Relaxed crystal structures

Ru2WAl (Fm-3m), no spin, relaxed in r2SCAN:
{"group": "Fm-3m", "cell": {"a": 6.089}, "sites": [["W", "4a", 0, 0, 0], ["Al", "4b", 0.5, 0.5, 0.5], ["Ru", "8c", 0.25, 0.25, 0.25]]}

TaRu3C (Pm-3m), relaxed in PBEsol:
{"group": "Pm-3m", "cell": {"a": 4.007}, "sites": [["Ta", "1a", 0, 0, 0], ["C", "1b", 0.5, 0.5, 0.5], ["Ru", "3c", 0, 0.5, 0.5]]}
